Relaxed surfaces of Na2PtO3 (C2/c)

Miller indices refer to the conventional cell with roughly a = 5.4 Å, b = 9.4 Å, c = 10.8 Å, beta = 99.7°. A slab's termination, or an adsorbate's site, needn't be the most stable one. Unless it was free, the lattice is the bulk crystal's, which may come from another functional.

A (13-3) slab (40 Na, 60 O and 20 Pt atoms), relaxed in r2SCAN:
120
Lattice="9.4092 0 0 3.114 12.746 0 0 0 24.1503" pbc="T T F"
O 3.355 1.646 7.443
O 9.165 1.657 7.365
Na 1.569 3.062 7.358
Na 1.564 6.336 7.435
O 3.361 8.022 7.404
O 9.174 8.019 7.395
Na 10.98 9.42 7.353
Na 4.767 6.236 7.473
Na 7.771 6.229 7.473
Na 7.81 12.596 7.488
Na 10.935 12.567 7.462
Na 4.734 12.71 7.455
O 6.269 1.765 7.588
O 6.267 8.134 7.572
O 6.268 10.784 7.635
Pt 4.717 3.047 7.733
Pt 7.837 3.044 7.725
O 6.273 4.414 7.659
Pt 4.708 9.423 7.716
Pt 7.83 9.415 7.719
O 3.263 4.522 7.82
O 9.284 4.522 7.824
O 3.267 10.903 7.812
O 9.287 10.881 7.821
Na 3.085 1.456 9.739
O 4.581 3.292 9.701
O 7.924 3.31 9.709
O 4.597 9.669 9.69
O 7.928 9.667 9.695
Na 9.426 1.519 9.764
O 1.555 3.359 9.786
Pt 3.114 4.699 9.836
Pt 9.41 4.704 9.844
O 1.558 6.007 9.793
Na 6.262 7.799 9.824
Na 3.048 7.88 9.766
Na 9.482 7.88 9.768
O 10.972 9.715 9.795
Pt 3.119 11.065 9.839
Pt 9.41 11.06 9.848
Na 6.263 11.155 9.823
O 10.967 12.365 9.823
Na 6.339 1.491 9.891
Na 6.258 4.776 9.858
O 4.543 6.169 10.029
O 7.98 6.174 10.04
O 4.541 12.536 10.007
O 7.986 12.532 10.024
O 3.236 4.818 11.916
O 9.281 4.818 11.92
O 3.252 11.181 11.91
O 9.273 11.179 11.918
O 3.15 1.233 12.047
Na 1.599 3.106 12.071
Na 4.704 3.082 12.075
Na 7.809 3.059 12.08
O 6.257 4.932 12.103
Na 1.55 6.287 12.062
Pt 4.682 6.271 12.079
Pt 7.839 6.267 12.087
O 6.258 7.606 12.079
Na 4.767 9.457 12.074
Na 7.754 9.454 12.076
Na 10.965 9.455 12.075
O 6.263 11.305 12.072
Pt 4.682 12.644 12.063
Pt 7.84 12.64 12.071
Na 10.971 12.624 12.088
O 6.172 1.347 12.235
O 9.535 1.347 12.23
O 3.248 7.732 12.233
O 9.269 7.73 12.24
O 4.535 6.379 14.126
O 7.98 6.374 14.143
O 4.542 12.737 14.11
O 7.978 12.741 14.121
Na 3.15 1.389 14.292
Pt 6.294 1.466 14.315
Pt 9.407 1.461 14.306
Na 3.068 4.674 14.26
O 10.964 6.546 14.328
Na 6.259 7.755 14.328
Pt 9.403 7.846 14.312
Pt 3.111 7.851 14.302
Na 6.26 11.112 14.326
O 7.849 0.158 14.357
O 7.852 2.806 14.365
O 1.483 2.855 14.441
O 4.826 2.873 14.449
Na 9.39 4.646 14.386
Na 6.322 4.709 14.411
O 10.958 9.196 14.355
Na 3.04 11.031 14.382
Na 9.473 11.031 14.384
O 4.593 9.244 14.456
O 7.924 9.242 14.461
O 6.144 1.643 16.331
O 9.533 1.643 16.326
O 3.234 8.03 16.329
O 9.254 8.008 16.338
Pt 1.571 3.121 16.425
Pt 4.691 3.118 16.418
Pt 4.691 9.496 16.432
Pt 7.813 9.488 16.434
O 3.134 1.751 16.491
O 6.253 8.127 16.516
O 3.138 4.4 16.562
O 6.254 10.777 16.579
O 6.053 4.519 16.707
Na 7.787 6.201 16.695
Na 1.587 6.344 16.688
Na 4.712 6.315 16.662
O 9.161 10.889 16.747
Na 10.957 12.575 16.715
Na 4.751 12.682 16.677
Na 7.755 12.675 16.677
Na 7.838 3.103 16.793
O 9.651 4.508 16.785
Na 10.951 9.491 16.798
O 3.347 10.892 16.755

A (101) slab (40 Na, 60 O and 20 Pt atoms), relaxed in r2SCAN:
120
Lattice="9.4106 0 0 0 12.7662 0 0 0 24.1134" pbc="T T F"
Na 3.908 5.641 7.35
Na 0.798 12.024 7.35
O 2.602 0.649 7.362
O 8.413 0.661 7.424
Na 0.737 2.348 7.44
Na 3.945 2.483 7.442
O 2.103 7.032 7.362
O 5.703 7.044 7.424
Na 3.968 8.731 7.44
Na 0.76 8.866 7.442
Na 7.076 2.46 7.478
Na 7.04 8.843 7.478
O 5.498 0.535 7.568
O 8.621 4.271 7.63
O 8.618 6.919 7.568
O 5.495 10.654 7.63
Pt 0.769 5.635 7.702
Pt 7.066 5.64 7.71
Pt 3.936 12.018 7.702
Pt 7.05 12.023 7.71
O 2.208 4.152 7.8
O 5.602 4.173 7.805
O 2.497 10.535 7.8
O 8.513 10.556 7.805
Na 2.337 0.79 9.747
Na 8.678 0.856 9.724
O 0.864 5.382 9.684
O 6.934 5.402 9.681
Na 2.369 7.174 9.747
Na 5.438 7.239 9.724
O 3.841 11.766 9.684
O 7.182 11.785 9.681
O 3.911 2.69 9.799
Na 8.61 3.906 9.824
Pt 2.35 3.988 9.825
Pt 5.463 3.999 9.827
O 3.902 5.336 9.774
O 0.794 9.073 9.799
Na 5.506 10.29 9.824
Pt 2.355 10.371 9.825
Pt 8.653 10.382 9.827
O 0.803 11.719 9.774
Na 5.431 0.816 9.868
Na 8.685 7.199 9.868
O 0.921 2.52 10.004
O 6.892 2.527 10.009
O 3.784 8.903 10.004
O 7.223 8.91 10.009
O 2.22 3.876 11.898
O 5.59 3.878 11.902
O 2.486 10.259 11.898
O 8.526 10.261 11.902
O 8.608 1.085 12.036
O 5.507 7.468 12.036
Pt 0.78 2.418 12.057
Na 3.897 2.418 12.057
Pt 7.038 2.418 12.057
O 8.608 3.752 12.077
Na 0.753 5.632 12.057
Na 3.952 5.588 12.056
Na 7.058 5.61 12.057
Na 0.809 8.802 12.057
Pt 3.926 8.802 12.057
Pt 7.078 8.802 12.057
O 5.507 10.135 12.077
Na 0.753 11.971 12.056
Na 3.952 12.015 12.057
Na 7.058 11.993 12.057
O 2.22 0.961 12.215
O 5.59 0.959 12.212
O 2.486 7.345 12.215
O 8.526 7.342 12.212
O 0.921 2.317 14.109
O 6.892 2.31 14.104
O 3.784 8.7 14.109
O 7.223 8.693 14.104
Na 5.431 4.021 14.246
Na 8.685 10.404 14.246
Pt 2.35 0.849 14.288
Pt 5.463 0.838 14.287
Na 8.61 0.931 14.29
O 3.911 2.147 14.314
O 0.803 5.884 14.34
Pt 2.355 7.232 14.288
Pt 8.653 7.222 14.287
Na 5.506 7.314 14.29
O 0.794 8.53 14.314
O 3.902 12.267 14.34
Na 2.337 4.047 14.367
Na 8.678 3.981 14.389
O 3.841 5.838 14.429
O 7.182 5.819 14.432
Na 2.369 10.43 14.367
Na 5.438 10.364 14.389
O 0.864 12.221 14.429
O 6.934 12.202 14.432
O 2.208 0.685 16.313
O 5.602 0.664 16.309
O 8.513 7.047 16.309
O 2.497 7.068 16.313
Pt 3.936 5.585 16.411
Pt 7.05 5.58 16.403
Pt 0.769 11.968 16.411
Pt 7.066 11.963 16.403
O 8.621 0.566 16.484
O 5.498 4.302 16.546
O 5.495 6.949 16.484
O 8.618 10.685 16.546
Na 7.076 2.377 16.635
Na 7.04 8.76 16.635
Na 3.945 2.354 16.671
Na 0.737 2.489 16.674
O 8.413 4.176 16.69
Na 0.76 8.737 16.671
Na 3.968 8.872 16.674
O 5.703 10.559 16.69
O 2.602 4.188 16.752
Na 0.798 5.579 16.764
O 2.103 10.571 16.752
Na 3.908 11.962 16.764

A (001) slab (16 Na, 24 O and 8 Pt atoms), relaxed in r2SCAN:
48
Lattice="5.4329 0 0 -0.0016 9.4092 0 0 0 25.3174" pbc="T T F"
Na 0.102 1.499 7.699
Na 0.094 4.585 7.735
Na 2.882 6.754 7.743
O 4.378 3.119 8.883
O 1.904 4.93 8.85
O 4.596 6.159 8.92
O 4.585 0.105 8.994
O 1.874 1.4 8.955
O 1.61 7.867 8.994
Pt 3.606 1.563 10.022
Na 0.943 3.146 10.024
Pt 3.613 4.704 9.994
Pt 0.888 6.296 10.035
Pt 0.89 0.004 10.067
Na 3.621 7.882 10.069
O 5.347 1.475 11.133
O 2.856 3.161 11.11
O 5.333 4.809 11.103
O 2.636 6.135 11.105
O 2.645 0.159 11.158
O 0.124 7.824 11.176
Na 1.813 1.659 12.662
Na 4.533 3.147 12.659
Na 1.82 4.635 12.655
Na 4.532 6.326 12.656
Na 1.816 7.852 12.659
Na 4.533 9.377 12.662
O 3.507 7.879 14.141
O 0.997 0.159 14.212
O 3.733 1.485 14.214
O 0.777 3.133 14.208
O 3.719 4.819 14.184
O 0.988 6.135 14.159
Na 0.01 7.822 15.249
Pt 0.02 1.59 15.323
Na 2.69 3.148 15.293
Pt 0.027 4.731 15.296
Pt 2.744 6.29 15.25
Pt 2.743 9.407 15.282
O 4.481 6.189 16.323
O 2.022 7.836 16.323
O 4.47 0.135 16.398
O 4.688 3.175 16.435
O 1.759 4.894 16.362
O 1.729 1.364 16.467
Na 3.539 1.709 17.583
Na 3.531 4.795 17.618
Na 0.749 8.949 17.574

A (11-3) slab (32 Na, 48 O and 16 Pt atoms), relaxed in r2SCAN with the first 38 atoms held:
96
Lattice="5.4329 0 0 1.7966 16.3409 0 0 0 26.7487" pbc="T T F"
O 3.091 14.453 11.275
O 5.113 6.389 11.364
Na 2.278 0.116 11.523
Pt 5.874 8.295 11.53
Na 2.197 12.35 11.505
Na 4.074 4.26 11.571
O 1.417 10.106 11.615
O 3.255 2.124 11.774
O 6.031 15.754 12.367
Pt 4.988 1.321 12.532
Na 1.357 5.409 12.534
O 2.177 7.689 12.455
Pt 3.159 9.496 12.536
Na 4.972 13.579 12.534
O 0.537 3.129 12.614
O 3.913 11.405 12.702
O 4.892 8.693 13.295
O 1.297 0.712 13.454
Pt 2.273 2.522 13.539
Na 4.073 6.558 13.498
Na 5.869 10.701 13.546
Na 2.314 14.808 13.564
O 3.034 4.428 13.704
O 1.42 12.706 13.794
O 4.01 1.717 14.296
O 2.396 9.995 14.386
Na 4.994 3.722 14.545
Na 4.912 15.956 14.527
Na 1.357 7.866 14.592
Pt 3.156 11.901 14.552
O 4.133 13.711 14.637
O 5.97 5.73 14.796
O 1.517 3.019 15.389
O 4.893 11.295 15.477
Na 0.458 0.844 15.556
Pt 2.271 4.927 15.554
Na 4.073 9.015 15.556
Pt 5.875 13.102 15.558
O 5.856 11.195 6.736
Na 0.603 3.657 7.334
Na 2.474 7.592 7.492
Na 5.941 15.236 7.499
O 3.337 9.829 7.631
Pt 4.344 11.406 7.697
O 1.508 5.554 7.794
O 4.817 13.409 7.76
Na 1.577 12.705 8.042
O 2.413 2.766 8.343
Pt 3.205 4.661 8.526
Na 4.958 8.621 8.531
O 4.206 6.47 8.559
Na 1.547 0.65 8.712
O 2.343 14.845 8.73
O 4.978 4.044 9.335
O 3.293 12.133 9.361
Pt 5.905 5.886 9.503
Pt 4.068 14.007 9.506
O 5.074 15.83 9.523
Na 4.024 1.903 9.64
Na 2.36 9.915 9.59
O 1.225 7.804 9.679
O 2.122 5.12 10.349
O 5.83 13.405 10.377
Na 1.359 2.98 10.467
Na 3.173 7.078 10.514
Pt 6.793 15.232 10.504
O 0.31 0.807 10.652
Na 4.988 11.242 10.669
O 4.151 9.099 10.772
O 3.22 6.746 15.685
O 6.662 15.001 15.711
O 2.184 12.279 16.301
O 3.982 4.297 16.505
O 4.243 16.244 16.527
Pt 4.962 6.105 16.557
Na 1.186 10.234 16.596
Na 3.154 2.056 16.656
Na 3.104 14.322 16.718
O 5.68 7.985 16.81
O 1.273 5.299 17.295
O 5.151 13.645 17.4
Na 5.758 3.226 17.461
Pt 5.788 15.585 17.503
Na 4.009 11.708 17.616
O 4.948 1.032 17.685
Na 1.917 7.265 18.171
O 4.194 6.542 18.313
O 5.384 10.127 18.446
Pt 4.495 8.538 18.508
Pt 1.222 0.491 18.641
Na 2.923 4.428 18.645
O 1.98 15.126 18.576
O 1.889 2.244 18.698
O 4.642 15.864 19.127
O 3.136 8.547 19.667
Na 5.813 13.981 19.698
